Relaxed structures from a DFT study of the etch step (*Si)2SiCl2 + Cl(g) → (*Si)SiCl3 + *Si• (Cl• breaking the Si-Si back bond; once the site has reacted with 1 Cl2) on Si(100)-(2×1), with one Cl on each dimer atom

They can include metastable forms and reference structures, such as a clean host or a free molecule. Learned potentials proposed many of the starting structures, and made any amorphous part.

A slab (Cl11H16Si56, net moment 1 μB), relaxed in r2SCAN+rVV10 with the first 32 atoms held:
83
Lattice="10.8715 0 0 0 10.8715 0 0 0 27.5" pbc="T T F"
H 0.805 0.805 6.004
H 6.24 0.804 6
H 1.913 1.913 6.004
H 7.35 1.914 6
H 3.523 3.523 6.004
H 8.958 3.522 6
H 4.63 4.63 6.004
H 10.068 4.632 6
H 0.804 6.24 6
H 6.241 6.241 6.004
H 1.914 7.35 6
H 7.348 7.348 6.004
H 3.522 8.958 6
H 8.959 8.959 6.004
H 4.632 10.068 6
H 10.066 10.066 6.004
Si 0 0 6.927
Si 5.436 0 6.927
Si 2.718 2.718 6.927
Si 8.154 2.718 6.927
Si 0 5.436 6.927
Si 5.436 5.436 6.927
Si 2.718 8.154 6.927
Si 8.154 8.154 6.927
Si 4.077 1.359 8.286
Si 9.513 1.359 8.286
Si 1.359 4.077 8.286
Si 6.795 4.077 8.286
Si 4.077 6.795 8.286
Si 9.513 6.795 8.286
Si 1.359 9.513 8.286
Si 6.795 9.513 8.286
Si 2.722 0.008 9.626
Si 8.131 0.024 9.636
Si 5.461 2.704 9.641
Si 2.693 5.446 9.642
Si 0.022 8.128 9.637
Si 5.43 8.151 9.628
Si 10.853 2.741 9.667
Si 8.179 5.41 9.664
Si 4.075 4.072 10.931
Si 9.51 9.512 10.906
Si 1.368 1.37 10.969
Si 6.787 6.78 10.956
Si 4.073 9.52 10.98
Si 6.813 1.384 11.068
Si 9.519 4.078 11.123
Si 1.341 6.769 11.067
Si 10.816 0.027 12.247
Si 8.203 8.119 12.24
Si 2.803 2.682 12.305
Si 5.353 5.469 12.285
Si 2.673 8.228 12.352
Si 5.479 10.803 12.364
Si 8.107 2.758 12.53
Si 0.06 5.392 12.541
Si 4.046 1.212 13.692
Si 4.105 6.942 13.654
Si 1.217 9.535 13.658
Si 6.926 9.477 13.655
Si 9.58 1.348 13.773
Si 1.573 3.98 13.813
Si 6.595 4.173 13.784
Si 9.443 6.803 13.764
Si 2.193 0.356 14.91
Si 5.941 7.776 14.897
Si 10.326 8.643 14.938
Si 8.681 10.374 14.932
Si 0.575 2.173 14.98
Si 7.577 5.978 14.966
Si 5.27 2.657 15.088
Si 2.94 5.511 15.072
Cl 1.476 6.114 16.347
Cl 6.774 2.154 16.362
Cl 4.565 5.376 16.41
Cl 3.642 2.591 16.476
Cl 5.488 8.505 16.765
Cl 2.58 10.448 16.773
Cl 0.073 2.595 16.927
Cl 8.087 5.562 16.914
Cl 8.308 10.542 16.947
Cl 10.623 8.444 16.963
Cl 3.382 3.323 19.061

A slab (Cl11H16Si56, net moment 1 μB), relaxed in r2SCAN+rVV10 with the first 32 atoms held:
83
Lattice="10.8715 0 0 0 10.8715 0 0 0 27.5" pbc="T T F"
H 0.805 0.805 6.004
H 6.24 0.804 6
H 1.913 1.913 6.004
H 7.35 1.914 6
H 3.523 3.523 6.004
H 8.958 3.522 6
H 4.63 4.63 6.004
H 10.068 4.632 6
H 0.804 6.24 6
H 6.241 6.241 6.004
H 1.914 7.35 6
H 7.348 7.348 6.004
H 3.522 8.958 6
H 8.959 8.959 6.004
H 4.632 10.068 6
H 10.066 10.066 6.004
Si 0 0 6.927
Si 5.436 0 6.927
Si 2.718 2.718 6.927
Si 8.154 2.718 6.927
Si 0 5.436 6.927
Si 5.436 5.436 6.927
Si 2.718 8.154 6.927
Si 8.154 8.154 6.927
Si 4.077 1.359 8.286
Si 9.513 1.359 8.286
Si 1.359 4.077 8.286
Si 6.795 4.077 8.286
Si 4.077 6.795 8.286
Si 9.513 6.795 8.286
Si 1.359 9.513 8.286
Si 6.795 9.513 8.286
Si 8.138 0.013 9.639
Si 0.001 2.723 9.633
Si 5.451 2.69 9.645
Si 8.166 5.42 9.64
Si 2.694 5.463 9.637
Si 0.026 8.128 9.643
Si 5.409 8.176 9.637
Si 2.731 0.003 9.667
Si 4.059 4.075 10.916
Si 6.775 6.796 10.928
Si 9.521 9.509 10.923
Si 1.365 1.393 10.993
Si 9.53 4.061 11.02
Si 6.79 1.338 11.066
Si 1.377 6.802 11.079
Si 4.074 9.508 11.071
Si 5.422 5.402 12.239
Si 8.125 8.173 12.234
Si 2.694 2.83 12.337
Si 0.019 10.839 12.271
Si 8.214 2.675 12.401
Si 10.853 5.429 12.421
Si 2.751 8.142 12.493
Si 5.425 10.862 12.478
Si 6.835 4.131 13.6
Si 9.44 6.848 13.646
Si 9.58 1.26 13.722
Si 3.975 1.431 13.709
Si 1.349 4.127 13.845
Si 4.194 6.696 13.756
Si 1.313 9.549 13.776
Si 6.861 9.452 13.761
Si 5.426 2.827 14.9
Si 7.703 5.889 14.894
Si 10.337 8.593 14.912
Si 2.196 0.529 14.968
Si 0.451 2.216 14.966
Si 6.012 7.61 14.962
Si 8.696 10.32 14.965
Si 2.628 5.675 15.246
Cl 2.492 7.664 15.967
Cl 6.463 1.643 16.191
Cl 4.572 4.175 16.267
Cl 8.173 5.22 16.779
Cl 2.741 0.134 16.912
Cl 10.626 2.424 16.89
Cl 10.422 7.943 16.864
Cl 5.682 8.055 16.936
Cl 1.756 4.934 17.035
Cl 8.498 10.517 17.008
Cl 3.379 5.837 19.018

A slab (Cl11H16Si56, net moment 1 μB), relaxed in r2SCAN+rVV10 with the first 32 atoms held:
83
Lattice="10.8715 0 0 0 10.8715 0 0 0 27.5" pbc="T T F"
H 0.805 0.805 6.004
H 6.24 0.804 6
H 1.913 1.913 6.004
H 7.35 1.914 6
H 3.523 3.523 6.004
H 8.958 3.522 6
H 4.63 4.63 6.004
H 10.068 4.632 6
H 0.804 6.24 6
H 6.241 6.241 6.004
H 1.914 7.35 6
H 7.348 7.348 6.004
H 3.522 8.958 6
H 8.959 8.959 6.004
H 4.632 10.068 6
H 10.066 10.066 6.004
Si 0 0 6.927
Si 5.436 0 6.927
Si 2.718 2.718 6.927
Si 8.154 2.718 6.927
Si 0 5.436 6.927
Si 5.436 5.436 6.927
Si 2.718 8.154 6.927
Si 8.154 8.154 6.927
Si 4.077 1.359 8.286
Si 9.513 1.359 8.286
Si 1.359 4.077 8.286
Si 6.795 4.077 8.286
Si 4.077 6.795 8.286
Si 9.513 6.795 8.286
Si 1.359 9.513 8.286
Si 6.795 9.513 8.286
Si 8.136 0.01 9.639
Si 0.007 2.735 9.643
Si 5.439 2.7 9.641
Si 8.187 5.41 9.637
Si 2.682 5.457 9.65
Si 0.024 8.11 9.638
Si 5.42 8.17 9.64
Si 2.719 0.023 9.653
Si 4.048 4.071 10.936
Si 6.802 6.779 10.921
Si 9.515 9.481 10.91
Si 1.371 1.412 11.009
Si 6.791 1.362 11.046
Si 9.565 4.088 11.05
Si 4.062 9.529 11.028
Si 1.326 6.762 11.1
Si 5.431 5.406 12.223
Si 10.868 10.836 12.232
Si 8.165 8.125 12.255
Si 5.418 0.004 12.426
Si 8.222 2.701 12.378
Si 2.719 2.81 12.4
Si 2.699 8.17 12.401
Si 10.845 5.415 12.567
Si 6.85 4.134 13.604
Si 4.148 6.789 13.574
Si 9.512 1.211 13.677
Si 4.017 1.398 13.739
Si 6.824 9.441 13.659
Si 1.3 9.548 13.708
Si 9.418 6.852 13.82
Si 1.318 3.988 13.956
Si 2.225 0.449 14.944
Si 5.423 2.866 14.908
Si 7.528 5.97 14.937
Si 5.86 7.688 14.852
Si 10.36 8.696 14.945
Si 8.593 10.302 14.913
Si 0.397 2.022 14.952
Cl 4.494 4.502 15.772
Si 1.636 4.988 16.096
Cl 2.494 6.841 16.269
Cl 6.313 1.925 16.473
Cl 10.524 5.305 16.478
Cl 5.387 8.263 16.772
Cl 10.525 2.006 16.879
Cl 7.564 5.497 16.949
Cl 8.145 10.411 16.919
Cl 2.769 10.861 16.874
Cl 10.767 8.561 16.957
Cl 2.206 3.871 17.714

A slab (Cl11H16Si56, net moment 1 μB), relaxed in r2SCAN+rVV10 with the first 32 atoms held:
83
Lattice="10.8715 0 0 0 10.8715 0 0 0 27.5" pbc="T T F"
H 0.805 0.805 6.004
H 6.24 0.804 6
H 1.913 1.913 6.004
H 7.35 1.914 6
H 3.523 3.523 6.004
H 8.958 3.522 6
H 4.63 4.63 6.004
H 10.068 4.632 6
H 0.804 6.24 6
H 6.241 6.241 6.004
H 1.914 7.35 6
H 7.348 7.348 6.004
H 3.522 8.958 6
H 8.959 8.959 6.004
H 4.632 10.068 6
H 10.066 10.066 6.004
Si 0 0 6.927
Si 5.436 0 6.927
Si 2.718 2.718 6.927
Si 8.154 2.718 6.927
Si 0 5.436 6.927
Si 5.436 5.436 6.927
Si 2.718 8.154 6.927
Si 8.154 8.154 6.927
Si 4.077 1.359 8.286
Si 9.513 1.359 8.286
Si 1.359 4.077 8.286
Si 6.795 4.077 8.286
Si 4.077 6.795 8.286
Si 9.513 6.795 8.286
Si 1.359 9.513 8.286
Si 6.795 9.513 8.286
Si 8.144 0.017 9.639
Si 5.453 2.715 9.641
Si 10.855 2.734 9.64
Si 2.696 5.471 9.649
Si 0.044 8.13 9.638
Si 5.418 8.147 9.643
Si 2.743 10.839 9.637
Si 8.131 5.435 9.654
Si 1.374 1.351 10.92
Si 4.082 4.106 10.935
Si 9.543 9.51 10.91
Si 6.791 1.362 11.046
Si 9.496 4.092 11.028
Si 6.741 6.783 11.009
Si 1.391 6.827 11.1
Si 4.065 9.46 11.05
Si 2.747 2.722 12.222
Si 8.189 8.157 12.233
Si 0.028 10.86 12.255
Si 8.15 2.735 12.426
Si 5.343 5.435 12.399
Si 10.855 5.453 12.4
Si 5.452 10.803 12.378
Si 2.738 8.179 12.568
Si 4.019 1.304 13.604
Si 1.366 4.007 13.576
Si 9.584 1.33 13.659
Si 6.756 4.137 13.737
Si 9.478 6.853 13.708
Si 6.942 9.513 13.678
Si 1.301 9.608 13.819
Si 4.166 6.836 13.957
Si 2.184 0.626 14.938
Si 0.466 2.293 14.853
Si 5.288 2.731 14.907
Si 7.705 5.928 14.943
Si 10.329 8.665 14.945
Si 8.723 10.432 14.914
Si 6.133 7.756 14.952
Cl 3.655 3.662 15.775
Si 3.164 6.517 16.096
Cl 1.31 5.66 16.264
Cl 6.231 1.84 16.47
Cl 2.848 8.502 16.475
Cl 10.761 2.765 16.772
Cl 8.612 0.006 16.92
Cl 2.658 0.591 16.949
Cl 8.164 5.383 16.873
Cl 6.147 8.495 16.88
Cl 10.465 8.258 16.957
Cl 4.272 5.949 17.72
